Relaxed structures from a DFT study of the recoil ejection of GeH from the surface of Si0.5Ge0.5(100), with OH on each dimer's Si and H on its Ge, on alternate sides of the row

They can include metastable forms, forms that only their symmetry keeps from distorting, and reference structures, such as a clean host or a free molecule. Many lattices were held, and may come from another functional. Learned potentials proposed many of the starting structures, and made any amorphous part.

A slab (28 Ge, 24 H, 4 O and 28 Si atoms), relaxed in r2SCAN with the first 32 atoms held:
84
Lattice="11.0667 0 0 0 11.0667 0 0 0 25.2" pbc="T T F"
H 3.598 0.842 2.015
H 9.121 0.841 2.006
H 4.704 1.916 2.021
H 10.257 1.954 2.036
H 0.807 3.582 2.037
H 6.372 3.599 2.017
H 1.93 4.685 2.029
H 7.483 4.721 2.046
H 9.133 6.326 2.044
H 3.584 6.371 2
H 4.724 7.489 2.036
H 10.237 7.505 2.044
H 0.831 9.102 2.049
H 6.342 9.119 2.042
H 1.928 10.234 2.017
H 7.467 10.225 2.018
Ge 2.767 0 2.959
Ge 8.3 0 2.959
Si 0 2.767 2.959
Ge 5.533 2.767 2.959
Ge 2.767 5.533 2.959
Si 8.3 5.533 2.959
Si 0 8.3 2.959
Si 5.533 8.3 2.959
Si 1.383 1.383 4.343
Ge 6.917 1.383 4.343
Si 4.15 4.15 4.343
Ge 9.683 4.15 4.343
Si 1.383 6.917 4.343
Si 6.917 6.917 4.343
Ge 4.15 9.683 4.343
Ge 9.683 9.683 4.343
Si 2.721 2.81 5.677
Si 0.049 5.52 5.708
Ge 5.539 5.529 5.73
Ge 2.754 8.275 5.749
Si 8.255 8.302 5.692
Si 5.547 11.051 5.719
Ge 0.003 0.042 5.769
Ge 8.334 2.739 5.794
Ge 4.116 1.39 7
Ge 9.662 6.905 7.004
Si 1.363 4.132 7.137
Si 6.941 4.161 7.08
Si 1.402 9.698 7.075
Si 9.719 1.398 7.24
Ge 4.164 6.915 7.231
Ge 6.904 9.67 7.176
Ge 5.534 2.78 8.397
Si 8.284 5.538 8.385
Ge 11.05 8.329 8.396
Si 2.773 11.053 8.378
Si 0.038 2.768 8.585
Ge 2.726 5.49 8.628
Ge 8.341 11.062 8.649
Si 5.539 8.304 8.652
Si 1.454 1.293 9.826
Ge 9.641 4.228 9.886
Si 6.984 6.841 9.858
Si 9.768 9.618 9.945
Si 4.087 9.763 9.856
Ge 6.833 1.431 9.962
Ge 4.215 4.086 9.984
Ge 1.292 6.982 9.958
Si 5.005 0.425 11.144
Ge 8.798 7.778 11.143
Ge 2.258 8.891 11.145
Si 0.489 10.616 11.096
Ge 3.262 2.164 11.162
Ge 7.767 3.331 11.188
Si 6.045 5.098 11.154
Si 10.534 6.034 11.178
O 0.002 0.003 12.617
H 2.816 2.489 12.61
H 8.173 2.979 12.639
H 8.359 8.136 12.584
H 2.658 8.541 12.598
O 5.567 5.543 12.68
O 10.866 5.505 12.715
O 5.363 10.929 12.665
H 0.577 0.601 13.109
H 6.11 6.191 13.145
H 5.916 0.417 13.228
H 0.342 6.066 13.281
